Relaxed structures from a DFT study of the aqueous equilibrium [Ag(NH3)(H2O)]⁺ + NH3 ⇌ [Ag(NH3)2]⁺ + H2O

They can include metastable forms and fragments. Learned potentials proposed many of the starting structures.

A dissolved species (1 Ag, 6 H and 2 N atoms, charge +1, singlet), relaxed in B3LYP-D4 in a continuum of water:
9
pbc="F F F"
Ag 0 0.001 -0.001
N 0.267 -1.415 -1.574
H -0.621 -1.829 -1.871
H 0.876 -2.187 -1.29
H 0.691 -0.99 -2.403
N -0.267 1.416 1.574
H 0.319 1.198 2.385
H -1.236 1.442 1.903
H -0.027 2.366 1.277

A dissolved species (1 Ag, 6 H and 2 N atoms, charge +1, singlet), relaxed in B3LYP-D4 in a continuum of water:
9
pbc="F F F"
Ag 0 -0.001 -0.002
N -2.083 0.242 -0.397
H -2.639 0.207 0.462
H -2.442 -0.49 -1.016
H -2.283 1.14 -0.847
N 2.083 -0.242 0.397
H 2.425 0.453 1.066
H 2.291 -1.164 0.789
H 2.647 -0.144 -0.452

A dissolved species with 12 outer waters (1 Ag, 30 H, 2 N and 12 O atoms, charge +1, singlet), relaxed in B3LYP-D4 in a continuum of water:
45
pbc="F F F"
Ag 2.894 2.062 1.632
N 1.847 3.91 1.429
H 2.388 4.614 0.923
H 1.603 4.315 2.336
H 0.97 3.761 0.915
N 3.942 0.212 1.82
H 3.659 -0.296 2.662
H 3.739 -0.396 1.017
H 4.956 0.332 1.869
O 0.73 0.41 -0.273
H 0.131 -0.187 -0.783
H 0.601 0.148 0.671
O -3.008 2.486 -1.268
H -3.73 2.279 -0.655
H -2.888 1.661 -1.811
O 0.387 -0.166 2.402
H -0.108 0.661 2.627
H -0.25 -0.885 2.526
O 1.696 -3.213 1.208
H 0.724 -3.143 1.075
H 1.844 -2.924 2.121
O -2.583 0.295 -2.81
H -1.976 -0.366 -2.404
H -3.409 -0.196 -3.02
O 2.813 -1.426 -0.582
H 2.166 -0.685 -0.523
H 2.464 -2.08 0.071
O 1.497 -2.55 -2.741
H 2.08 -2.16 -2.043
H 1.804 -2.162 -3.575
O -1.05 -2.983 0.676
H -1.537 -2.504 1.365
H -1.498 -3.841 0.607
O -0.788 -1.445 -1.647
H -0.97 -2.029 -0.878
H -0.036 -1.87 -2.128
O -4.982 -1.005 -3.436
H -4.855 -1.877 -3.843
H -5.511 -1.184 -2.643
O -0.622 2.794 0.082
H -0.133 1.965 -0.14
H -1.486 2.715 -0.392
O -0.858 2.254 2.755
H -1.791 2.199 3.011
H -0.864 2.503 1.795

A dissolved species with 12 outer waters (1 Ag, 32 H, 2 N and 13 O atoms, charge +1, singlet), relaxed in B3LYP-D4 in a continuum of water:
48
pbc="F F F"
Ag -0.857 0.87 -1.877
N -2.232 -0.738 -1.639
H -2.983 -0.706 -2.341
H -1.745 -1.639 -1.729
H -2.67 -0.72 -0.715
N 0.475 2.519 -2.115
H 0.82 2.627 -3.071
H 0.002 3.388 -1.849
H 1.289 2.426 -1.504
O 1.072 -1.335 -0.133
H 1.489 -1.991 0.473
H 1.814 -0.802 -0.514
O -0.264 -3.102 -1.691
H 0.124 -3.171 -2.576
H 0.27 -2.409 -1.221
O 1.523 4.76 0.345
H 1.958 5.118 -0.443
H 0.567 4.692 0.099
O 0.52 -5.132 -0.007
H 0.167 -4.477 -0.659
H -0.262 -5.512 0.422
O -2.072 2.255 0.954
H -2.713 1.762 0.419
H -1.324 1.621 1.11
O 2.318 2.148 0.851
H 2.052 3.075 0.648
H 1.493 1.695 1.146
O 1.023 -2.804 4.044
H 0.414 -3.508 4.314
H 1.332 -3.061 3.141
O -1.118 4.454 -0.342
H -1.678 5.203 -0.089
H -1.498 3.668 0.13
O 3.075 0.325 -1.017
H 2.847 1.076 -0.409
H 2.923 0.664 -1.911
O -0.079 -0.3 4.037
H -1.004 -0.385 4.315
H 0.28 -1.224 4.053
O 1.931 -3.382 1.52
H 1.446 -4.093 1.022
H 2.866 -3.638 1.497
O 0.06 0.666 1.479
H 0.011 0.306 2.399
H 0.326 -0.093 0.905
O -4.299 -0.521 -3.828
H -5.139 -0.978 -3.672
H -4.554 0.404 -3.97
